Relaxed point defects in PbTi2O6 (Pbcn)

Each is one defect in a periodic cell, named by the atoms that it adds and removes. Nearby atoms may have rearranged, and its site needn't be the most stable one. Unless it was free, the lattice is the bulk crystal's, which may come from another functional.

One O vacancy (O95Pb16Ti32), relaxed in r2SCAN:
143
Lattice="0 11.341 0 0 -5.6705 -10.1296 -14.1066 -11.341 0" pbc="T T T"
O -5.612 -6.19 -9.96
O -1.344 -3.339 -9.961
O -1.335 2.328 -9.958
O -5.681 -0.519 -9.935
O -1.159 -6.329 -9.657
O -5.863 -3.515 -9.676
O -10.491 -12.084 -9.625
O -10.671 -9.231 -9.6
O -5.869 -9.125 -9.598
O -10.685 -3.513 -9.637
O -1.196 -0.638 -9.629
O -10.359 -6.396 -9.508
Ti -4.614 -4.763 -9.002
Ti -2.444 -1.894 -8.969
Ti -4.668 1.003 -8.981
Ti -2.42 3.783 -8.977
Ti -9.576 -4.649 -8.852
Pb -0.003 -4.556 -8.869
Pb -7.031 -1.77 -8.874
Ti -11.706 -13.193 -8.752
Ti -9.452 -10.417 -8.756
Pb -0.015 1.124 -8.832
Ti -11.659 -7.574 -8.736
Pb -7.262 -7.11 -8.686
O -12.936 -12.011 -8.052
O -3.608 -6.391 -8.132
O -12.892 -6.342 -8.07
O -8.191 -3.656 -8.066
O -3.407 -3.572 -8.137
O -3.616 -0.742 -8.114
O -3.39 2.114 -8.131
O -8.254 -9.277 -8.042
O -12.707 -9.031 -7.781
O -12.685 -3.403 -7.804
O -8.437 -0.608 -7.807
O -5.704 -5.203 -7.412
O -1.341 -2.363 -7.434
O -5.679 0.482 -7.417
O -1.33 3.318 -7.43
O -10.49 -10.687 -7.064
O -10.647 -7.811 -7.052
O -10.348 -5.068 -7.096
O -10.659 -2.176 -7.086
O -5.863 -2.208 -7.131
O -1.167 0.636 -7.098
O -1.162 6.298 -7.129
O -5.769 -7.935 -7.039
Ti -4.64 -6.685 -6.46
Ti -4.605 -0.967 -6.454
Ti -2.433 -3.822 -6.449
Ti -2.429 1.877 -6.445
Pb -14.1 -6.801 -6.34
Pb -7.013 -3.945 -6.292
Pb -0.016 -1.169 -6.32
Pb -7.029 1.707 -6.338
Ti -11.663 -9.518 -6.216
Ti -11.652 -3.807 -6.22
Ti -9.466 -0.988 -6.227
Ti -9.651 -6.625 -6.007
O -8.213 -7.792 -5.613
O -3.612 -4.949 -5.572
O -3.41 -2.138 -5.606
O -3.626 0.707 -5.605
O -3.369 3.539 -5.587
O -12.919 -10.72 -5.535
O -12.883 -5.037 -5.543
O -8.213 -2.199 -5.523
O -12.735 -8.007 -5.255
O -8.43 -5.192 -5.279
O -12.704 -2.367 -5.279
O -8.419 0.499 -5.268
O -5.675 -6.179 -4.877
O -1.339 -3.344 -4.904
O -5.674 -0.514 -4.892
O -1.345 2.328 -4.882
O -5.85 -3.486 -4.577
O -1.186 -0.676 -4.603
O -5.884 2.157 -4.568
O -1.157 5.023 -4.595
O -10.677 -9.234 -4.546
O -10.53 -6.403 -4.472
O -10.653 -3.576 -4.55
O -10.467 -0.739 -4.536
Ti -4.609 -4.738 -3.895
Ti -2.453 -1.9 -3.896
Ti -4.604 0.947 -3.909
Ti -2.414 3.798 -3.917
Pb -7.044 -7.395 -3.829
Pb -7.017 -1.707 -3.79
Pb -0.041 1.06 -3.827
Pb -0.001 6.79 -3.807
Ti -11.665 -1.896 -3.676
Ti -9.478 0.941 -3.703
Ti -11.789 -7.618 -3.633
Ti -9.426 -4.679 -3.639
O -3.406 -3.551 -3.067
O -3.615 -0.708 -3.086
O -3.406 2.122 -3.073
O -3.627 4.958 -3.062
O -12.932 -12.022 -3.017
O -12.947 -6.348 -2.983
O -8.185 -3.507 -3.004
O -8.24 2.181 -3.028
O -12.767 -9.063 -2.739
O -8.441 -6.217 -2.747
O -12.725 -3.378 -2.724
O -8.41 -0.517 -2.726
O -1.35 -2.34 -2.358
O -5.675 0.497 -2.35
O -1.349 3.349 -2.352
O -5.69 -5.152 -2.332
O -5.85 -2.19 -2.063
O -1.164 0.642 -2.058
O -5.879 3.497 -2.066
O -1.178 6.314 -2.061
O -10.71 -7.811 -2
O -10.459 -4.961 -2
O -10.691 -2.137 -2.017
O -10.492 0.719 -2.023
Ti -2.404 1.884 -1.387
Ti -4.632 4.718 -1.369
Ti -2.423 7.54 -1.366
Pb -14.104 -1.141 -1.265
Ti -4.633 -0.955 -1.332
Pb -7.044 1.715 -1.297
Ti -11.7 -9.488 -1.204
Ti -9.478 -6.643 -1.168
Pb -7.013 -3.919 -1.198
Ti -9.425 -1.017 -1.162
Pb -0.033 4.564 -1.225
Ti -11.672 -3.807 -1.134
O -8.261 -2.221 -0.553
O -3.391 -2.134 -0.531
O -12.905 0.634 -0.466
O -3.584 0.722 -0.538
O -8.24 3.458 -0.467
O -3.413 3.551 -0.537
O -3.637 6.391 -0.535
O -12.93 -5.012 -0.445
O -12.753 -8.004 -0.185
O -8.415 -5.188 -0.206
O -12.693 -2.305 -0.189
O -8.424 0.51 -0.202
